Relaxed structures from a DFT study of CH2N adsorbed on Si-terminated ZrSi2(021) (axes c < a < b)

They can include metastable forms and reference structures, such as a clean host or a free molecule. Learned potentials proposed many of the starting structures, and made any amorphous part.

A slab (CH2NSi36Zr18), relaxed in rev-vdW-DF2 with the first 30 atoms held:
58
Lattice="9.9472 0 0 -3.7619 9.2084 0 0 0 25" pbc="T T F"
Si 2.498 0.55 6
Si 4.559 3.619 6
Si 6.621 6.689 6
Si 7.399 1.712 6.352
Si -0.487 4.781 6.352
Si 1.575 7.851 6.352
Zr 9.669 0.187 7.045
Zr 1.783 3.256 7.045
Zr 3.845 6.326 7.045
Zr 4.782 1.242 7.301
Zr 6.844 4.311 7.301
Zr -1.041 7.381 7.301
Si -0.833 2.787 7.994
Si 1.229 5.856 7.994
Si 3.291 8.926 7.994
Si 2.007 0.879 8.345
Si 4.068 3.949 8.345
Si 6.13 7.018 8.345
Si 5.917 2.707 9.291
Si -1.969 5.777 9.291
Si 0.093 8.846 9.291
Si 8.756 0.8 9.642
Si 0.871 3.869 9.642
Si 2.932 6.939 9.642
Zr 3.141 2.345 10.335
Zr 5.202 5.414 10.335
Zr -2.683 8.484 10.335
Zr 6.14 0.33 10.591
Zr 8.202 3.4 10.591
Zr 0.316 6.469 10.591
Si 0.517 1.887 11.279
Si 2.571 4.952 11.271
Si 4.643 8.021 11.261
Si 5.394 3.057 11.68
Si -2.472 6.117 11.664
Si -0.425 9.185 11.655
Si 7.213 1.85 12.606
Si -0.655 4.878 12.604
Si 1.41 7.963 12.59
Si -3.521 9.083 12.934
Si 2.263 2.946 13.016
Si 4.299 6.002 13.008
Zr 4.523 1.37 13.629
Zr -1.244 7.523 13.634
Zr 6.618 4.485 13.662
Zr 3.782 8.686 13.847
Zr -0.411 2.417 13.895
Zr 1.659 5.564 13.876
Si 5.974 7.149 14.434
Si 1.86 0.995 14.504
Si 3.867 4.102 14.555
Si -0.861 4.984 14.944
Si 1.242 8.115 14.928
Si 6.815 2.031 15.056
N 8.331 1.116 15.34
C 8.635 0.001 16.068
H 5.92 9.074 16.355
H 4.124 8.784 16.75

A slab (CH2NSi36Zr18), relaxed in rev-vdW-DF2 with the first 30 atoms held:
58
Lattice="9.9472 0 0 -3.7619 9.2084 0 0 0 25" pbc="T T F"
Si 2.498 0.55 6
Si 4.559 3.619 6
Si 6.621 6.689 6
Si 7.399 1.712 6.352
Si -0.487 4.781 6.352
Si 1.575 7.851 6.352
Zr 9.669 0.187 7.045
Zr 1.783 3.256 7.045
Zr 3.845 6.326 7.045
Zr 4.782 1.242 7.301
Zr 6.844 4.311 7.301
Zr -1.041 7.381 7.301
Si -0.833 2.787 7.994
Si 1.229 5.856 7.994
Si 3.291 8.926 7.994
Si 2.007 0.879 8.345
Si 4.068 3.949 8.345
Si 6.13 7.018 8.345
Si 5.917 2.707 9.291
Si -1.969 5.777 9.291
Si 0.093 8.846 9.291
Si 8.756 0.8 9.642
Si 0.871 3.869 9.642
Si 2.932 6.939 9.642
Zr 3.141 2.345 10.335
Zr 5.202 5.414 10.335
Zr -2.683 8.484 10.335
Zr 6.14 0.33 10.591
Zr 8.202 3.4 10.591
Zr 0.316 6.469 10.591
Si 0.504 1.873 11.274
Si 2.564 4.959 11.258
Si 4.642 8.034 11.274
Si 5.434 3.032 11.647
Si -2.474 6.126 11.659
Si -0.421 9.182 11.659
Si 7.248 1.813 12.596
Si -0.64 4.889 12.59
Si 1.417 7.953 12.589
Si 2.243 2.902 12.984
Si 4.348 6.036 12.985
Si -3.537 9.057 13.02
Zr 4.574 1.352 13.628
Zr 6.664 4.463 13.629
Zr -1.24 7.514 13.642
Zr -0.379 2.476 13.862
Zr 1.687 5.548 13.895
Zr 3.75 8.623 13.862
Si 4.006 3.991 14.345
Si 1.841 0.992 14.553
Si 5.964 7.129 14.553
Si 7.04 1.952 14.937
Si -0.856 5.015 14.928
Si 1.219 8.104 14.928
N 2.934 4.713 15.604
C 2.991 4.668 16.88
H 3.79 4.13 17.412
H 2.225 5.178 17.482

A slab (CH2NSi36Zr18), relaxed in rev-vdW-DF2 with the first 30 atoms held:
58
Lattice="9.9472 0 0 -3.7619 9.2084 0 0 0 25" pbc="T T F"
Si 2.498 0.55 6
Si 4.559 3.619 6
Si 6.621 6.689 6
Si 7.399 1.712 6.352
Si -0.487 4.781 6.352
Si 1.575 7.851 6.352
Zr 9.669 0.187 7.045
Zr 1.783 3.256 7.045
Zr 3.845 6.326 7.045
Zr 4.782 1.242 7.301
Zr 6.844 4.311 7.301
Zr -1.041 7.381 7.301
Si -0.833 2.787 7.994
Si 1.229 5.856 7.994
Si 3.291 8.926 7.994
Si 2.007 0.879 8.345
Si 4.068 3.949 8.345
Si 6.13 7.018 8.345
Si 5.917 2.707 9.291
Si -1.969 5.777 9.291
Si 0.093 8.846 9.291
Si 8.756 0.8 9.642
Si 0.871 3.869 9.642
Si 2.932 6.939 9.642
Zr 3.141 2.345 10.335
Zr 5.202 5.414 10.335
Zr -2.683 8.484 10.335
Zr 6.14 0.33 10.591
Zr 8.202 3.4 10.591
Zr 0.316 6.469 10.591
Si 0.505 1.88 11.264
Si 2.579 4.949 11.308
Si 4.636 8.029 11.263
Si 5.433 3.032 11.647
Si 3.314 0.004 11.655
Si 7.436 6.14 11.655
Si 7.277 1.794 12.598
Si -0.708 4.899 12.586
Si 1.382 8.011 12.587
Si 2.261 2.924 13.015
Si 4.333 6.009 13.017
Si -3.563 9.075 12.995
Zr 4.606 1.434 13.643
Zr 6.6 4.402 13.643
Zr -1.283 7.545 13.649
Zr 1.564 5.632 13.835
Zr -0.355 2.507 13.855
Zr 3.731 8.589 13.852
Si 1.817 0.971 14.523
Si 3.707 4.188 14.501
Si 5.974 7.16 14.522
Si -0.899 5.013 14.934
Si 1.207 8.147 14.936
Si 7.153 1.873 15.062
N 5.71 2.848 15.143
C 4.73 3.504 16.007
H 4.154 2.81 16.645
H 5.152 4.302 16.643

A slab (CH2NSi36Zr18), relaxed in rev-vdW-DF2 with the first 30 atoms held:
58
Lattice="9.9472 0 0 -3.7619 9.2084 0 0 0 25" pbc="T T F"
Si 2.498 0.55 6
Si 4.559 3.619 6
Si 6.621 6.689 6
Si 7.399 1.712 6.352
Si -0.487 4.781 6.352
Si 1.575 7.851 6.352
Zr 9.669 0.187 7.045
Zr 1.783 3.256 7.045
Zr 3.845 6.326 7.045
Zr 4.782 1.242 7.301
Zr 6.844 4.311 7.301
Zr -1.041 7.381 7.301
Si -0.833 2.787 7.994
Si 1.229 5.856 7.994
Si 3.291 8.926 7.994
Si 2.007 0.879 8.345
Si 4.068 3.949 8.345
Si 6.13 7.018 8.345
Si 5.917 2.707 9.291
Si -1.969 5.777 9.291
Si 0.093 8.846 9.291
Si 8.756 0.8 9.642
Si 0.871 3.869 9.642
Si 2.932 6.939 9.642
Zr 3.141 2.345 10.335
Zr 5.202 5.414 10.335
Zr -2.683 8.484 10.335
Zr 6.14 0.33 10.591
Zr 8.202 3.4 10.591
Zr 0.316 6.469 10.591
Si 0.508 1.884 11.275
Si 2.575 4.956 11.276
Si 4.631 8.013 11.277
Si -0.399 9.176 11.648
Si 5.41 3.059 11.654
Si -2.479 6.11 11.661
Si 7.233 1.827 12.594
Si -0.646 4.876 12.593
Si 1.412 7.96 12.596
Si 2.284 2.977 12.959
Si 4.338 5.992 13.012
Si -3.583 9.042 12.966
Zr 4.585 1.402 13.622
Zr 6.636 4.45 13.649
Zr -1.259 7.505 13.635
Zr -0.371 2.457 13.918
Zr 1.678 5.559 13.857
Zr 3.735 8.616 13.861
Si 1.925 0.93 14.415
Si 5.944 7.133 14.55
Si 3.886 4.066 14.554
Si 7.019 1.955 14.932
Si -0.859 5.037 14.933
Si 1.214 8.113 14.936
N 0.804 1.538 15.604
C 0.663 2.605 16.362
H 1.49 3.304 16.562
H -0.234 2.692 16.989
